Relaxed structures from a DFT study of an O vacancy holding one H in amorphous In-Ga-Zn oxide (In:Ga:Zn = 5:1:3)

They can include metastable forms and reference structures, such as a clean host or a free molecule. Learned potentials proposed many of the starting structures, and made any amorphous part.

A periodic cell (Ga8HIn40O95Zn24, charge +1), relaxed in r2SCAN:
168
Lattice="12.8931 0 0 0 12.8931 0 0 0 12.8931" pbc="T T T"
In 5.431 10.121 0.02
O 11.54 1.489 0.349
O 3.919 4.184 0.34
O 1.538 2.664 0.387
O 4.875 7.807 0.417
O 4.732 12.045 0.528
O 8.88 12.587 0.592
Zn 0.112 4.025 0.659
In 6.503 6.604 0.661
O 1.97 12.398 0.766
O 6.051 1.889 1.092
O 8.369 7.235 1.146
O 0.36 9.335 1.075
Zn 7.985 1.37 1.332
O 9.414 2.727 1.346
O 7.113 4.62 1.278
In 3.387 2.279 1.37
In 9.28 4.882 1.43
Zn 1.018 7.563 1.366
O 7.09 10.142 1.43
Zn 2.639 5.245 1.452
O 0.724 5.643 1.517
O 10.011 9.407 1.948
O 4.285 9.832 1.898
O 10.609 6.354 2.032
In 8.819 11.217 2.137
Ga 4.269 7.952 2.229
In 3.566 11.839 2.234
In 11.115 1.765 2.449
O 2.7 7.062 2.421
Zn 11.93 9.504 2.425
O 12.118 3.669 2.464
O 5.573 6.555 2.747
O 2.624 3.676 2.823
O 3.812 0.942 2.902
Zn 5.641 1.507 3.11
In 9.182 7.577 3.1
O 7.422 0.888 3.186
O 0.145 1.16 3.211
In 12.191 5.77 3.203
O 9.988 12.889 3.213
In 6.683 4.847 3.32
In 6.211 9.909 3.3
O 12.631 7.847 3.368
O 8.687 5.266 3.524
In 0.833 3.112 3.728
O 2.313 11.239 3.848
O 5.451 3.331 3.955
O 11.978 10.689 4.041
O 5.268 11.643 4.007
O 4.602 8.602 4.06
O 8.212 10.799 4.131
Zn 3.725 4.275 4.212
O 7.277 8.178 4.223
Ga 8.747 1.322 4.349
Zn 2.119 6.852 4.324
In 0.51 12.349 4.331
O 10.352 2.331 4.488
O 0.992 5.298 4.515
Zn 2.998 9.541 4.488
Ga 5.546 7.181 4.851
O 10.064 8.209 4.947
In 10.257 11.721 4.977
O 11.232 5.262 5.148
O 3.859 6.095 5.091
In 9.467 4.181 5.161
In 12.264 8.7 5.215
O 1.617 8.47 5.337
Zn 6.747 12.189 5.262
In 3.668 12.273 5.338
O 7.857 2.823 5.413
O 6.519 5.57 5.413
O 1.922 0.402 5.655
O 8.496 0.14 5.784
O 0.622 3.002 5.841
In 8.287 9.281 5.775
O 11.887 12.794 5.864
O 3.692 3.543 6.084
In 5.921 3.538 6.096
O 5.233 0.366 6.238
Zn 10.189 6.778 6.34
O 3.67 10.311 6.328
In 11.852 1.928 6.411
Zn 2.321 2.137 6.47
In 0.122 5.226 6.47
O 5.705 7.969 6.62
O 6.795 10.666 6.678
O 9.627 10.69 6.709
Ga 3.605 5.308 6.791
O 12.617 10.05 6.796
O 12.043 7.175 6.916
O 9.034 5.285 6.975
Zn 8.23 1.662 7.085
In 1.753 9.547 7.138
Ga 5.251 9.702 7.134
In 7.124 6.423 7.326
O 10.097 2.328 7.424
O 2.001 5.787 7.448
O 8.612 7.983 7.44
Zn 12.722 12.012 7.543
O 6.32 2.362 7.75
O 5.195 5.182 7.76
Zn 8.28 11.706 7.821
Ga 4.938 1.054 7.916
Zn 10.995 10.084 7.906
O 3.165 1.516 8.127
O 12.157 4.252 8.129
O 12.713 1.106 8.268
O 1.631 11.398 8.252
In 10.011 4.131 8.595
O 8.457 0.581 8.742
Zn 11.604 7.244 8.818
O 2.314 8.511 8.8
O 4.941 9.947 8.984
O 11.328 11.726 9.027
In 1.702 0.483 9.174
In 10.609 0.838 9.203
O 6.812 6.908 9.365
O 10.784 8.921 9.376
O 5.631 0.384 9.461
O 8.022 4.056 9.479
In 2.092 6.469 9.45
In 8.703 8.687 9.455
O 7.972 10.665 9.51
Zn 6.025 11.41 9.748
In 7.003 2.125 9.797
O 10.308 5.919 9.796
In 0.088 3.537 9.933
In 5.345 5.28 9.874
In 2.532 10.217 9.944
O 0.112 6.745 10.022
Zn 5.453 8.3 9.962
O 10.849 2.772 10.146
O 2.08 4.436 10.065
O 4.044 6.896 10.312
O 5.14 3.35 10.593
O 1.2 1.87 10.709
In 8.297 5.757 10.75
Zn 11.629 10.638 10.666
O 2.329 12.133 10.724
O 0.472 9.662 10.931
O 9.901 0.432 11.158
O 8.55 7.79 11.3
In 3.007 3.158 11.369
H 6.004 9.113 11.355
In 8.548 11.741 11.354
Ga 11.18 5.708 11.48
Ga 0.193 7.91 11.47
O 6.517 11.797 11.633
O 6.446 5.494 11.749
O 7.639 2.208 11.8
O 12.383 4.39 11.776
O 3.275 9.835 11.906
O 10.072 10.411 11.942
In 9.864 2.488 12.037
Zn 3.435 7.834 12.014
O 12.519 11.993 12.142
O 9.636 4.793 12.214
O 11.45 7.395 12.213
Zn 3.393 12.613 12.157
O 3.973 1.547 12.303
O 1.676 7.275 12.324
Zn 5.894 0.504 12.607
In 0.597 0.929 12.602
In 6.039 3.536 12.631
In 1.227 10.658 12.703
Zn 10.787 12.528 12.792
In 9.738 8.499 12.885

A periodic cell (Ga8HIn40O95Zn24, charge +1), relaxed in HSE06:
168
Lattice="12.8931 0 0 0 12.8931 0 0 0 12.8931" pbc="T T T"
In 5.449 10.119 0.035
O 11.552 1.509 0.347
O 3.91 4.152 0.349
O 1.517 2.652 0.377
O 4.865 7.785 0.422
O 4.711 12.016 0.498
O 8.89 12.568 0.6
Zn 0.103 4.024 0.669
In 6.499 6.598 0.654
O 1.952 12.393 0.777
O 6.085 1.878 1.042
O 8.353 7.25 1.14
O 0.358 9.325 1.131
Zn 8.004 1.361 1.324
O 9.427 2.729 1.323
O 7.102 4.626 1.282
In 3.345 2.269 1.351
In 9.262 4.867 1.435
Zn 1.032 7.553 1.386
O 7.084 10.153 1.446
Zn 2.632 5.229 1.477
O 0.717 5.635 1.543
O 10.001 9.394 1.934
O 4.299 9.825 1.895
O 10.585 6.325 2.055
In 8.823 11.202 2.135
Ga 4.275 7.945 2.23
In 3.58 11.835 2.223
In 11.122 1.768 2.448
O 2.712 7.054 2.438
O 12.119 3.665 2.481
Zn 11.909 9.48 2.461
O 5.586 6.56 2.75
O 3.842 0.94 2.84
O 2.611 3.651 2.841
Zn 5.656 1.544 3.061
In 9.176 7.577 3.09
O 7.431 0.909 3.176
O 0.136 1.167 3.236
In 12.178 5.763 3.216
O 10 12.884 3.201
In 6.681 4.863 3.323
In 6.22 9.905 3.309
O 12.609 7.827 3.411
O 8.677 5.242 3.528
In 0.819 3.117 3.742
O 2.332 11.248 3.835
O 5.471 3.342 3.956
O 5.274 11.632 4.005
O 4.614 8.6 4.052
O 11.994 10.692 4.056
O 8.234 10.796 4.117
Zn 3.733 4.252 4.216
O 7.29 8.188 4.219
Ga 8.752 1.32 4.338
Zn 2.119 6.842 4.343
In 0.529 12.352 4.321
O 10.339 2.333 4.464
O 0.978 5.294 4.535
Zn 3.012 9.548 4.482
Ga 5.547 7.18 4.852
O 10.063 8.197 4.937
In 10.275 11.728 4.959
O 3.864 6.082 5.091
In 9.466 4.172 5.163
O 11.233 5.234 5.156
In 12.283 8.692 5.241
O 1.637 8.481 5.346
Zn 6.759 12.184 5.263
In 3.689 12.258 5.339
O 7.863 2.825 5.422
O 6.518 5.571 5.422
O 1.954 0.395 5.625
O 8.514 0.142 5.769
O 0.619 2.99 5.847
In 8.314 9.281 5.764
O 11.905 12.788 5.848
O 3.713 3.535 6.086
In 5.938 3.548 6.097
O 5.237 0.335 6.258
Zn 10.199 6.759 6.31
O 3.693 10.311 6.327
In 11.866 1.903 6.406
Zn 2.338 2.124 6.459
In 0.12 5.219 6.481
O 5.707 7.96 6.608
O 6.829 10.656 6.644
O 9.655 10.691 6.681
Ga 3.615 5.298 6.788
O 12.647 10.031 6.806
O 12.04 7.161 6.913
O 9.036 5.293 6.97
Zn 8.262 1.673 7.068
In 1.793 9.563 7.138
Ga 5.291 9.702 7.117
In 7.126 6.434 7.326
O 10.133 2.361 7.403
O 2.015 5.779 7.452
O 8.586 8.004 7.452
Zn 12.718 12.005 7.544
O 6.317 2.369 7.742
O 5.189 5.183 7.769
Zn 8.322 11.709 7.809
Ga 4.95 1.054 7.919
Zn 11.012 10.085 7.897
O 3.171 1.497 8.123
O 12.179 4.287 8.165
O 12.707 1.084 8.257
O 1.621 11.404 8.258
In 10.032 4.138 8.59
O 8.495 0.605 8.717
Zn 11.61 7.232 8.826
O 2.297 8.544 8.821
O 5.044 9.931 8.949
O 11.319 11.729 9.03
In 1.694 0.508 9.166
In 10.621 0.846 9.211
In 2.097 6.48 9.436
O 6.789 6.873 9.36
O 10.785 8.916 9.356
O 5.67 0.4 9.455
O 8.055 4.052 9.462
In 8.719 8.715 9.45
O 8.012 10.689 9.507
Zn 6.047 11.414 9.745
In 7.028 2.138 9.774
O 10.308 5.911 9.805
In 5.324 5.289 9.879
Zn 5.433 8.293 9.925
In 0.094 3.584 9.967
O 0.137 6.768 10.021
In 2.345 10.23 9.998
O 10.858 2.771 10.147
O 2.082 4.46 10.102
O 4.027 6.901 10.313
O 5.134 3.369 10.603
O 1.185 1.896 10.695
In 8.281 5.754 10.725
Zn 11.585 10.641 10.677
O 2.248 12.167 10.727
O 0.41 9.659 10.985
O 9.896 0.437 11.158
O 8.543 7.784 11.267
In 3.017 3.16 11.37
H 5.951 9.133 11.386
In 8.551 11.749 11.362
Ga 11.135 5.708 11.501
Ga 0.178 7.889 11.492
O 6.534 11.803 11.632
O 6.448 5.491 11.749
O 7.662 2.25 11.759
O 12.357 4.413 11.792
O 3.184 9.86 11.909
O 10.031 10.385 11.928
In 9.857 2.503 12.021
Zn 3.417 7.87 12.015
O 9.603 4.803 12.219
O 11.425 7.393 12.216
O 12.5 11.992 12.18
Zn 3.349 12.583 12.155
O 3.939 1.527 12.292
O 1.663 7.292 12.352
Zn 5.849 0.496 12.581
In 0.591 0.927 12.571
In 6.055 3.536 12.62
In 1.178 10.654 12.768
Zn 10.78 12.57 12.808
In 9.709 8.493 12.87

A periodic cell (Ga8In40O96Zn24), relaxed in r2SCAN:
168
Lattice="12.8931 0 0 0 12.8931 0 0 0 12.8931" pbc="T T T"
O 3.939 3.975 0.138
In 9.731 8.426 0.095
In 5.65 10.216 0.149
O 11.486 1.432 0.362
O 1.496 2.615 0.444
In 6.319 6.766 0.432
Zn 0.223 4.113 0.646
O 8.811 12.546 0.605
O 4.749 12.006 0.671
O 4.177 6.778 0.814
O 1.968 12.308 0.771
O 6.001 1.908 1.068
Zn 2.836 5.291 1.116
O 0.085 9.225 1.115
O 8.206 7.241 1.177
Zn 7.943 1.352 1.266
In 3.383 2.239 1.327
O 9.343 2.768 1.289
O 6.984 4.764 1.276
In 9.159 4.947 1.397
Zn 1.048 7.592 1.435
O 0.97 5.669 1.553
O 7.195 10.154 1.551
O 4.509 9.579 1.842
O 10.552 6.395 1.992
O 9.939 9.371 2.052
In 8.833 11.256 2.252
In 3.627 11.821 2.344
In 11.101 1.822 2.417
O 12.167 3.735 2.41
Ga 4.172 7.829 2.407
Zn 11.819 9.475 2.599
O 2.686 3.739 2.736
O 3.781 0.967 2.903
O 2.401 7.833 2.867
O 7.357 0.826 3.114
Zn 5.607 1.569 3.116
O 5.46 6.624 3.082
O 0.154 1.182 3.197
In 12.129 5.782 3.202
In 9.1 7.572 3.164
O 10.019 12.834 3.197
In 6.67 4.956 3.344
In 6.19 9.828 3.373
O 12.498 7.829 3.51
O 8.683 5.315 3.551
In 0.893 3.146 3.657
O 2.271 11.217 3.837
O 5.441 3.396 3.909
O 5.194 11.603 3.974
O 10.185 2.408 4.208
Zn 3.721 4.341 4.172
Zn 2.675 9.371 4.194
O 11.966 10.742 4.159
O 8.102 10.847 4.227
Ga 8.646 1.391 4.251
O 7.291 8.191 4.327
O 4.538 8.736 4.278
In 0.489 12.41 4.397
O 0.936 5.269 4.511
Zn 2.01 6.832 4.506
Ga 5.429 7.223 4.972
O 10.037 8.246 5.021
In 10.255 11.871 5.083
In 9.47 4.141 5.208
O 11.216 5.261 5.159
O 3.755 6.099 5.19
Zn 6.759 12.177 5.235
O 7.78 2.859 5.307
In 12.215 8.721 5.347
In 3.685 12.088 5.425
O 6.469 5.596 5.476
O 1.52 8.483 5.501
O 8.499 0.224 5.711
O 1.942 0.249 5.789
O 0.724 2.947 5.787
In 8.288 9.348 5.843
O 11.901 0.033 5.984
O 3.686 3.513 6.037
O 5.242 0.383 6.135
In 5.904 3.577 6.062
Zn 10.163 6.784 6.346
Zn 2.402 2.054 6.406
In 0.097 5.204 6.476
In 12 2.054 6.689
O 5.684 7.959 6.738
O 3.665 10.376 6.652
Ga 3.54 5.229 6.843
O 6.761 10.709 6.775
O 9.594 10.792 6.773
O 12.599 10.078 6.904
Zn 8.277 1.718 7
O 10.049 2.656 7.033
O 9.001 5.342 6.984
O 12.016 7.125 6.981
In 1.764 9.564 7.242
In 7.134 6.449 7.338
Ga 5.269 9.68 7.297
O 1.94 5.715 7.513
O 8.599 8.042 7.506
Zn 12.701 12.03 7.626
O 6.394 2.396 7.692
Ga 5.049 1.069 7.822
O 5.135 5.124 7.775
Zn 10.93 10.106 7.947
Zn 8.148 11.728 7.963
O 3.27 1.507 8.102
O 12.209 4.04 8.073
O 12.759 1.139 8.461
O 1.462 11.345 8.517
In 10.018 4.127 8.553
O 8.611 0.678 8.652
Zn 11.635 7.25 8.869
O 2.233 8.448 8.897
O 11.345 11.682 9.11
In 1.957 0.361 9.207
O 5.04 9.783 9.167
O 5.871 0.367 9.287
In 10.638 0.718 9.341
O 6.829 6.811 9.386
O 10.816 8.915 9.419
O 8.083 4.014 9.475
In 2.071 6.36 9.538
In 8.725 8.697 9.511
O 8.106 10.666 9.603
In 7.087 2.116 9.764
O 10.349 5.87 9.763
In 0.11 3.287 9.934
In 5.324 5.192 9.856
Zn 5.404 11.541 9.932
O 10.832 2.7 10.102
O 2.036 4.256 10.06
O 0.091 6.66 10.112
Zn 5.479 8.137 10.077
In 2.444 10.098 10.095
O 3.359 12.016 10.305
O 3.984 6.738 10.356
O 5.197 3.226 10.535
In 8.321 5.735 10.723
Zn 11.548 10.527 10.712
O 1.313 1.62 10.769
O 0.4 9.636 11.007
O 9.828 0.392 11.221
In 3.11 2.961 11.25
O 8.588 7.75 11.328
Ga 11.231 5.64 11.438
In 8.47 11.683 11.422
Ga 0.172 7.871 11.538
O 6.403 11.771 11.648
O 6.458 5.431 11.685
O 7.656 2.208 11.797
O 12.375 4.258 11.764
In 9.852 2.497 12.049
O 5.612 8.407 12.03
O 10.05 10.376 12.05
O 3.041 9.935 12.106
O 9.646 4.787 12.192
O 11.426 7.316 12.226
Zn 3.541 7.897 12.17
O 12.521 11.977 12.181
Zn 3.337 12.304 12.198
O 3.886 1.314 12.278
O 1.701 7.362 12.367
Zn 5.747 0.516 12.614
In 6.085 3.546 12.629
In 0.583 0.886 12.73
Zn 10.741 12.466 12.817
In 1.066 10.552 12.888

A periodic cell (Ga8HIn40O95Zn24, net moment 1 μB), relaxed in r2SCAN:
168
Lattice="12.8931 0 0 0 12.8931 0 0 0 12.8931" pbc="T T T"
In 9.809 8.439 0.051
In 6.537 6.933 0.191
In 5.668 10.208 0.222
Zn 2.75 5.667 0.258
O 11.462 1.408 0.424
O 4.363 7.031 0.506
O 8.839 12.582 0.628
O 1.396 2.581 0.708
Zn 0.274 4.177 0.705
O 4.767 12.012 0.699
O 1.971 12.279 0.829
O 6.004 2.017 1.107
O 0.264 9.198 1.115
O 6.927 4.928 1.204
O 1.118 5.859 1.235
O 8.302 7.293 1.195
Zn 7.943 1.395 1.299
In 3.354 2.457 1.388
O 9.356 2.811 1.366
In 9.147 4.985 1.397
O 7.207 10.212 1.628
Zn 0.965 7.62 1.934
O 10.57 6.409 2.028
O 10.025 9.435 1.993
O 4.527 9.598 2.003
Ga 4.13 7.802 2.18
In 8.882 11.295 2.252
In 3.608 11.917 2.366
In 11.094 1.876 2.478
O 12.188 3.809 2.45
Zn 11.891 9.571 2.53
O 3.802 1.048 2.889
O 2.702 3.727 2.952
Zn 5.612 1.665 3.117
In 9.157 7.659 3.135
O 2.551 7.876 3.067
O 7.374 0.942 3.166
O 0.097 1.192 3.246
O 5.261 6.76 3.161
O 10.009 0.041 3.264
In 6.558 5.133 3.266
In 12.035 5.773 3.32
In 6.201 9.859 3.437
O 8.621 5.306 3.475
O 12.52 7.852 3.451
In 0.9 3.121 3.689
O 2.292 11.243 3.867
O 5.469 3.492 3.968
O 5.225 11.69 3.986
O 7.391 8.259 4.24
O 11.98 10.742 4.154
O 8.276 10.892 4.236
Ga 8.705 1.379 4.321
O 10.261 2.431 4.391
Zn 3.687 4.366 4.387
Zn 2.881 9.431 4.402
In 0.491 12.421 4.416
O 0.884 5.341 4.496
Zn 2.072 6.814 4.699
O 4.783 8.991 4.818
O 10.118 8.23 4.993
In 9.374 4.219 5.105
Ga 5.314 7.223 5.074
In 10.24 11.848 5.103
O 11.157 5.269 5.195
Zn 6.732 12.227 5.237
O 6.557 5.805 5.32
In 12.228 8.728 5.334
O 3.772 6.125 5.437
In 3.634 12.239 5.393
O 7.846 2.823 5.451
O 1.506 8.51 5.528
O 1.915 0.417 5.737
O 8.468 0.197 5.758
O 0.666 3.001 5.824
In 8.355 9.351 5.78
O 11.903 12.869 6.019
In 5.937 3.45 6.078
O 5.207 0.374 6.237
O 3.715 3.565 6.24
Zn 10.177 6.779 6.38
Zn 2.373 2.16 6.519
In 0.072 5.161 6.504
O 3.456 10.469 6.528
In 11.975 2.015 6.687
O 6.734 10.661 6.656
O 9.579 10.776 6.818
O 9.068 5.219 6.989
O 12.011 7.114 7.008
Ga 5.124 9.747 6.955
O 12.499 9.998 6.982
Zn 8.201 1.589 7.122
O 5.481 7.893 7.096
Ga 3.675 5.29 7.179
In 7.228 6.399 7.224
In 1.675 9.53 7.312
O 8.63 8.007 7.383
O 10.07 2.16 7.506
O 5.611 4.93 7.526
O 1.862 5.657 7.468
Zn 12.627 11.954 7.662
O 6.372 2.246 7.781
Zn 8.106 11.598 7.929
Ga 4.96 0.995 7.955
Zn 10.836 10.034 8.049
O 12.1 3.976 8.065
O 3.191 1.504 8.213
O 12.749 1.136 8.507
O 1.428 11.312 8.498
In 9.966 4.021 8.587
O 8.426 0.446 8.803
Zn 11.493 7.255 8.873
O 2.451 8.409 8.908
O 4.79 9.973 8.928
O 3.972 6.027 9.044
Zn 4.593 7.924 8.985
O 11.289 11.66 9.149
In 1.779 0.375 9.255
In 10.531 0.737 9.272
O 7.124 6.714 9.288
O 5.685 0.276 9.464
O 7.991 3.907 9.533
In 1.922 6.187 9.535
In 8.448 8.527 9.496
O 10.565 8.836 9.484
In 5.724 4.954 9.603
O 7.845 10.544 9.619
O 10.309 5.801 9.787
Zn 5.866 11.295 9.828
In 7.059 1.918 9.862
In 0.019 3.19 9.981
O 1.925 4.118 10.028
In 2.713 10.204 9.987
O 12.844 6.62 10.084
O 10.787 2.69 10.203
O 5.239 3.145 10.529
O 3.03 12.156 10.48
H 4.897 7.944 10.726
Zn 11.621 10.517 10.747
In 8.383 5.67 10.751
O 1.25 1.622 10.901
O 0.457 9.533 11.025
In 3.152 2.889 11.119
O 9.841 0.367 11.216
Ga 11.292 5.632 11.425
In 8.503 11.66 11.413
O 8.41 7.733 11.47
Ga 0.306 7.765 11.539
O 6.415 5.455 11.582
O 2.056 6.998 11.66
O 6.455 11.752 11.711
O 12.402 4.252 11.815
Zn 3.699 8.056 11.822
O 7.652 2.184 11.886
O 10.076 10.379 12.032
In 9.859 2.464 12.119
O 3.138 9.897 12.082
O 9.674 4.793 12.232
O 12.544 11.942 12.209
O 11.516 7.302 12.255
Zn 3.357 12.448 12.275
O 3.911 1.425 12.392
In 6.031 3.612 12.617
Zn 5.769 0.551 12.681
In 0.581 0.878 12.831
In 1.154 10.55 12.814
Zn 10.762 12.462 12.815
O 3.842 4.092 12.877

A periodic cell (Ga8HIn40O95Zn24, net moment 1 μB), relaxed in HSE06:
168
Lattice="12.8931 0 0 0 12.8931 0 0 0 12.8931" pbc="T T T"
O 3.861 4.08 0.006
In 9.792 8.438 0.022
Zn 2.774 5.677 0.237
In 6.543 6.91 0.181
In 5.717 10.21 0.25
O 11.467 1.426 0.424
O 4.385 7.049 0.498
O 8.86 12.568 0.64
O 1.384 2.586 0.669
Zn 0.274 4.193 0.725
O 4.74 11.974 0.684
O 1.948 12.278 0.81
O 6.063 1.999 1.066
O 6.92 4.935 1.211
O 1.151 5.862 1.223
O 8.297 7.308 1.173
O 0.301 9.225 1.155
Zn 7.978 1.384 1.31
O 9.37 2.82 1.343
In 3.307 2.469 1.387
In 9.131 4.979 1.406
O 7.216 10.248 1.664
Zn 0.964 7.613 1.939
O 10.036 9.432 1.97
O 4.56 9.575 1.999
O 10.546 6.386 2.061
Ga 4.142 7.795 2.184
In 8.903 11.292 2.265
In 3.604 11.941 2.358
In 11.096 1.885 2.473
O 12.192 3.821 2.472
Zn 11.899 9.568 2.539
O 3.837 1.062 2.828
O 2.672 3.683 2.992
Zn 5.631 1.709 3.076
In 9.166 7.686 3.108
O 2.562 7.871 3.065
O 7.379 0.957 3.168
O 5.231 6.736 3.182
O 10.022 0.042 3.264
O 0.084 1.207 3.264
In 6.557 5.157 3.279
In 12.003 5.768 3.361
In 6.196 9.858 3.443
O 8.603 5.284 3.478
O 12.517 7.832 3.463
In 0.867 3.13 3.728
O 2.306 11.254 3.85
O 5.485 3.513 3.981
O 5.22 11.684 3.986
O 7.43 8.29 4.194
O 11.994 10.749 4.161
O 8.323 10.902 4.245
Ga 8.702 1.378 4.32
O 10.22 2.454 4.34
Zn 3.692 4.349 4.391
Zn 2.879 9.431 4.387
In 0.495 12.43 4.409
O 0.857 5.34 4.526
Zn 2.049 6.817 4.692
O 4.788 8.977 4.807
O 10.13 8.222 4.984
In 9.359 4.215 5.107
Ga 5.264 7.211 5.099
In 10.249 11.859 5.1
O 11.148 5.236 5.218
O 6.548 5.847 5.33
In 12.23 8.728 5.336
Zn 6.735 12.216 5.251
In 3.64 12.21 5.4
O 7.841 2.828 5.472
O 3.741 6.113 5.451
O 1.501 8.52 5.527
O 1.942 0.417 5.689
O 8.474 0.203 5.755
O 0.659 2.991 5.848
In 8.37 9.349 5.76
O 11.915 12.87 6.011
In 5.941 3.455 6.093
O 3.73 3.557 6.247
O 5.201 0.32 6.273
Zn 10.173 6.771 6.365
Zn 2.389 2.145 6.51
In 0.064 5.153 6.53
O 3.46 10.448 6.522
O 6.746 10.641 6.645
In 12.004 1.994 6.732
O 9.59 10.77 6.799
O 9.065 5.219 6.989
O 12.003 7.098 7.005
Ga 5.134 9.75 6.966
O 12.509 9.982 6.986
Zn 8.216 1.596 7.119
O 5.453 7.897 7.106
Ga 3.665 5.274 7.185
In 7.225 6.401 7.225
In 1.677 9.527 7.31
O 8.599 8.015 7.369
O 10.096 2.168 7.506
O 5.609 4.932 7.529
O 1.854 5.622 7.496
Zn 12.622 11.943 7.674
O 6.361 2.24 7.777
Zn 8.138 11.593 7.925
Ga 4.961 0.985 7.969
Zn 10.838 10.026 8.038
O 12.12 3.963 8.1
O 3.189 1.484 8.204
O 12.745 1.083 8.51
O 1.448 11.316 8.488
In 9.98 4.017 8.583
O 8.439 0.46 8.789
Zn 11.49 7.238 8.877
O 2.458 8.434 8.906
O 4.8 10.004 8.927
O 3.963 6.012 9.043
Zn 4.563 7.926 8.974
O 11.265 11.654 9.145
In 1.777 0.381 9.254
In 10.529 0.733 9.283
O 7.123 6.705 9.28
O 5.708 0.296 9.479
O 8.008 3.911 9.506
In 1.926 6.173 9.548
In 8.437 8.528 9.483
O 10.538 8.815 9.453
In 5.716 4.964 9.603
O 7.855 10.548 9.618
In 7.069 1.937 9.847
O 10.314 5.778 9.796
Zn 5.894 11.311 9.838
In 2.768 10.242 9.946
In 0.019 3.219 10.028
O 1.926 4.123 10.09
O 12.855 6.617 10.073
O 10.801 2.678 10.21
O 5.236 3.163 10.533
O 3.044 12.186 10.459
In 8.38 5.663 10.729
H 4.893 7.964 10.719
Zn 11.589 10.51 10.742
O 1.239 1.626 10.888
O 0.39 9.521 11.045
In 3.162 2.888 11.143
O 9.825 0.366 11.214
Ga 11.26 5.632 11.449
O 8.413 7.721 11.442
In 8.509 11.659 11.42
Ga 0.297 7.755 11.521
O 6.426 5.447 11.577
O 2.054 7.003 11.647
O 6.476 11.748 11.732
O 7.684 2.235 11.84
O 12.376 4.266 11.835
Zn 3.678 8.089 11.829
O 3.07 9.915 12.033
O 10.045 10.359 12.015
In 9.856 2.479 12.109
O 9.649 4.811 12.239
O 12.529 11.954 12.212
O 11.508 7.299 12.258
Zn 3.332 12.435 12.27
O 3.893 1.421 12.406
In 6.052 3.605 12.609
Zn 5.737 0.531 12.693
In 0.572 0.88 12.814
In 1.122 10.549 12.792
Zn 10.76 12.493 12.816
